Relaxed structures: Fm-3m Pt(111) on Fd-3m NdPt2(111)

4 cells of Pt(111) on 1 of NdPt2(111), with [01-1] along [10-1]; the film is strained by −1.7% and −1.7% in the plane and +2.5% along its normal. The learned potential PET-MAD placed the film on the substrate, for up to three pairs of terminations. DFT then relaxed up to 6 Å on each side of the interface, with the rest of the substrate held and the rest of the film rigid, and the same atoms of each slab alone.

The interface (Nd6Pt36), relaxed in r2SCAN+rVV10:
42
Lattice="5.473 0 0 -2.7365 4.7397 0 0 0 40.32" pbc="T T F"
Pt 2.736 0.031 7.444
Pt 1.391 2.363 7.44
Pt 4.085 2.362 7.44
Nd 5.471 0.003 8.533
Pt -0.001 3.158 9.644
Nd 2.733 1.581 10.13
Pt 0 1.58 11.858
Pt -1.368 3.95 11.858
Pt 1.368 3.95 11.858
Nd 2.736 1.58 13.533
Pt 0.002 0 14.059
Nd -0.007 3.165 14.662
Pt 1.375 0.801 16.275
Pt 4.091 0.8 16.277
Pt 2.733 3.152 16.275
Nd -0.001 3.164 18.104
Pt 2.734 1.584 18.563
Nd 5.469 0.006 18.903
Pt 2.731 0.007 20.814
Pt -1.371 2.383 20.811
Pt 1.352 2.388 20.795
Pt 0.005 0.007 21.538
Pt 0.017 3.161 23.24
Pt 1.411 0.811 23.561
Pt 4.082 0.815 23.569
Pt 2.749 3.13 23.562
Pt -0.025 1.621 25.835
Pt 2.708 1.609 25.848
Pt -1.382 3.971 25.844
Pt 1.332 3.97 25.836
Pt 2.66 0.057 28.15
Pt 5.397 0.057 28.15
Pt 1.292 2.427 28.15
Pt 4.028 2.427 28.15
Pt 1.293 0.847 30.458
Pt 4.03 0.847 30.458
Pt -0.075 3.217 30.458
Pt 2.661 3.217 30.458
Pt -0.078 1.638 32.806
Pt 2.658 1.638 32.806
Pt -1.447 4.008 32.806
Pt 1.29 4.008 32.806

The strained slab of Fm-3m Pt(111) alone (Pt24), relaxed in r2SCAN+rVV10:
24
Lattice="5.473 0 0 -2.7365 4.7397 0 0 0 25.6" pbc="T T F"
Pt -1.152 2.268 7.008
Pt 1.585 2.268 7.008
Pt -2.52 4.638 7.008
Pt 0.216 4.638 7.008
Pt 1.52 0.725 9.344
Pt 4.256 0.725 9.344
Pt 0.151 3.095 9.344
Pt 2.888 3.095 9.344
Pt 0.041 1.578 11.653
Pt 2.777 1.578 11.653
Pt -1.328 3.948 11.653
Pt 1.409 3.948 11.653
Pt 0 0.022 13.951
Pt 2.736 0.022 13.951
Pt -1.369 2.392 13.951
Pt 1.368 2.392 13.951
Pt 1.369 0.812 16.259
Pt 4.106 0.812 16.259
Pt 0.001 3.182 16.259
Pt 2.737 3.182 16.259
Pt -0.002 1.603 18.607
Pt 2.734 1.603 18.607
Pt -1.371 3.973 18.607
Pt 1.366 3.973 18.607

The interface (Nd6Pt36), relaxed in r2SCAN+rVV10:
42
Lattice="5.473 0 0 -2.7365 4.7397 0 0 0 40.32" pbc="T T F"
Nd -0.001 0.01 6.86
Pt 2.743 0.013 8.385
Pt 1.388 2.369 8.388
Pt 4.107 2.363 8.38
Nd 0.001 0.004 10.15
Pt 0 3.16 10.669
Nd 2.734 1.583 11.235
Pt 0 1.58 12.934
Pt -1.368 3.95 12.934
Pt 1.368 3.95 12.934
Nd 2.74 1.578 14.61
Pt 0.001 0 15.141
Nd 0.002 3.159 15.79
Pt 1.381 0.785 17.337
Pt 4.113 0.785 17.338
Pt 2.748 3.152 17.337
Nd 0.014 3.153 19.256
Pt 2.755 1.57 19.516
Pt -1.344 2.348 21.721
Pt 1.404 2.351 21.726
Pt -2.703 4.722 21.718
Pt 0.033 4.732 21.721
Pt 1.378 0.782 24.09
Pt 4.123 0.782 24.092
Pt 0.013 3.155 24.059
Pt 2.75 3.159 24.09
Pt -0.05 1.615 26.406
Pt 2.686 1.612 26.395
Pt -1.417 3.981 26.411
Pt 1.316 3.98 26.406
Pt 2.617 0.073 28.708
Pt 5.353 0.073 28.708
Pt 1.249 2.442 28.708
Pt 3.985 2.442 28.708
Pt 1.25 0.862 31.016
Pt 3.986 0.862 31.016
Pt -0.118 3.232 31.016
Pt 2.618 3.232 31.016
Pt -0.122 1.653 33.364
Pt 2.615 1.653 33.364
Pt -1.49 4.023 33.364
Pt 1.246 4.023 33.364

The interface (Nd6Pt36), relaxed in r2SCAN+rVV10:
42
Lattice="5.473 0 0 -2.7365 4.7397 0 0 0 40.32" pbc="T T F"
Pt 0.013 3.182 6.649
Nd 2.734 1.586 6.929
Pt -0.008 1.581 8.871
Pt 1.375 3.941 8.88
Pt -1.364 3.956 8.876
Nd 2.735 1.58 10.48
Pt 2.736 4.738 11.114
Nd -0.004 3.16 11.672
Pt 1.368 0.79 13.36
Pt 4.105 0.79 13.36
Pt 2.736 3.16 13.36
Nd 0 3.161 15.014
Pt 2.731 1.584 15.572
Nd 5.464 0.007 16.199
Pt -1.351 2.387 17.733
Pt 1.347 2.383 17.745
Pt 0.001 4.721 17.734
Nd 0.002 0.006 19.582
Pt 2.73 1.574 21.836
Pt -0.006 1.601 21.946
Pt 1.34 3.931 21.941
Pt -1.351 3.93 21.954
Pt 2.705 0.017 24.293
Pt 5.44 0.009 24.302
Pt 1.347 2.373 24.299
Pt 4.066 2.374 24.295
Pt 1.257 0.844 26.62
Pt 3.992 0.846 26.622
Pt -0.11 3.214 26.607
Pt 2.626 3.215 26.62
Pt -0.179 1.674 28.917
Pt 2.557 1.674 28.917
Pt -1.548 4.044 28.917
Pt 1.189 4.044 28.917
Pt 2.558 0.094 31.225
Pt 5.295 0.094 31.225
Pt 1.19 2.464 31.225
Pt 3.927 2.464 31.225
Pt 1.187 0.885 33.573
Pt 3.923 0.885 33.573
Pt -0.182 3.255 33.573
Pt 2.555 3.255 33.573
